Relaxed crystal structures

Ta5AuS (F-43m), relaxed in r2SCAN:
{"group": "F-43m", "cell": {"a": 12.551}, "sites": [["Ta", "16e", 0.0818, 0.0818, 0.0818], ["Ta", "16e", 0.8676, 0.8676, 0.8676], ["Ta", "24f", 0.2768, 0, 0], ["Ta", "24g", 0.0515, 0.25, 0.25], ["Au", "16e", 0.6495, 0.6495, 0.6495], ["S", "16e", 0.3808, 0.3808, 0.3808]]}

Ta14AuS2 (R-3), relaxed in r2SCAN:
{"group": "R-3", "cell": {"a": 7.437, "c": 18.39}, "sites": [["Ta", "6c", 0, 0, 0.4198], ["Ta", "18f", 0.0057, 0.2598, 0.7046], ["Ta", "18f", 0.0337, 0.7639, 0.1249], ["Au", "3a", 0, 0, 0], ["S", "6c", 0, 0, 0.2111]]}

TaAu (P4/mmm), relaxed in r2SCAN:
{"group": "P4/mmm", "cell": {"a": 2.894, "c": 4.134}, "sites": [["Ta", "1a", 0, 0, 0], ["Au", "1d", 0.5, 0.5, 0.5]]}

TaS5 (P21/m), relaxed in r2SCAN:
{"group": "P2_1/m", "cell": {"a": 3.471, "b": 11.926, "c": 6.728, "beta": 104.92}, "sites": [["Ta", "2e", 0.2276, 0.25, 0.0809], ["S", "2e", 0.5855, 0.25, 0.8138], ["S", "4f", 0.1476, 0.0497, 0.9259], ["S", "4f", 0.1523, 0.6637, 0.6776]]}

Ta3S2 (Aem2), relaxed in r2SCAN:
{"group": "Aem2", "cell": {"a": 7.497, "b": 17.327, "c": 5.645}, "sites": [["Ta", "4c", 0.0055, 0.25, 0], ["Ta", "4c", 0.3423, 0.25, 0.2669], ["Ta", "8d", 0.1045, 0.1082, 0.2517], ["Ta", "8d", 0.2802, 0.1669, 0.7445], ["S", "8d", 0.1717, 0.0412, 0.8773], ["S", "8d", 0.4155, 0.1172, 0.3749]]}

Ta3S2 (Aem2), relaxed in r2SCAN-L:
{"group": "Aem2", "cell": {"a": 7.516, "b": 17.374, "c": 5.657}, "sites": [["Ta", "4c", 0.0056, 0.25, 0], ["Ta", "4c", 0.3424, 0.25, 0.2667], ["Ta", "8d", 0.1037, 0.1085, 0.2521], ["Ta", "8d", 0.2802, 0.1672, 0.7442], ["S", "8d", 0.1726, 0.0411, 0.878], ["S", "8d", 0.4154, 0.1166, 0.3742]]}

Ta6S (P-1), relaxed in r2SCAN:
{"group": "P-1", "cell": {"a": 5.246, "b": 7.547, "c": 7.548, "alpha": 113.9, "beta": 98.35, "gamma": 109.03}, "sites": [["Ta", "1a", 0, 0, 0], ["Ta", "1d", 0.5, 0, 0], ["Ta", "2i", 0.0022, 0.3707, 0.2949], ["Ta", "2i", 0.1498, 0.721, 0.1501], ["Ta", "2i", 0.2283, 0.0641, 0.6911], ["Ta", "2i", 0.441, 0.2262, 0.4092], ["Ta", "2i", 0.4719, 0.4248, 0.1362], ["S", "2i", 0.0733, 0.3001, 0.585]]}

Ta3Au4 (I4/mmm), relaxed in r2SCAN:
{"group": "I4/mmm", "cell": {"a": 3.434, "c": 20.693}, "sites": [["Ta", "2a", 0, 0, 0], ["Ta", "4e", 0, 0, 0.2857], ["Au", "4e", 0, 0, 0.1408], ["Au", "4e", 0, 0, 0.4292]]}

TaAu8 (I4/mmm), relaxed in r2SCAN:
{"group": "I4/mmm", "cell": {"a": 10.552, "c": 2.874}, "sites": [["Ta", "2a", 0, 0, 0], ["Au", "8h", 0.3362, 0.3362, 0], ["Au", "8i", 0.3343, 0, 0]]}

TaAu8 (I4/mmm), relaxed in r2SCAN:
{"group": "I4/mmm", "cell": {"a": 8.97, "c": 3.931}, "sites": [["Ta", "2a", 0, 0, 0], ["Au", "8h", 0.3392, 0.3392, 0], ["Au", "8i", 0.3293, 0, 0]]}

TaAu8 (Immm), no spin, relaxed in r2SCAN:
{"group": "Immm", "cell": {"a": 8.889, "b": 12.24, "c": 2.9}, "sites": [["Ta", "2a", 0, 0, 0], ["Au", "8n", 0.3365, 0.337, 0], ["Au", "4e", 0.3311, 0, 0], ["Au", "4g", 0, 0.3345, 0]]}

Ta3Au (Pm-3n), relaxed in r2SCAN:
{"group": "Pm-3n", "cell": {"a": 5.21}, "sites": [["Ta", "6c", 0.25, 0, 0.5], ["Au", "2a", 0, 0, 0]]}
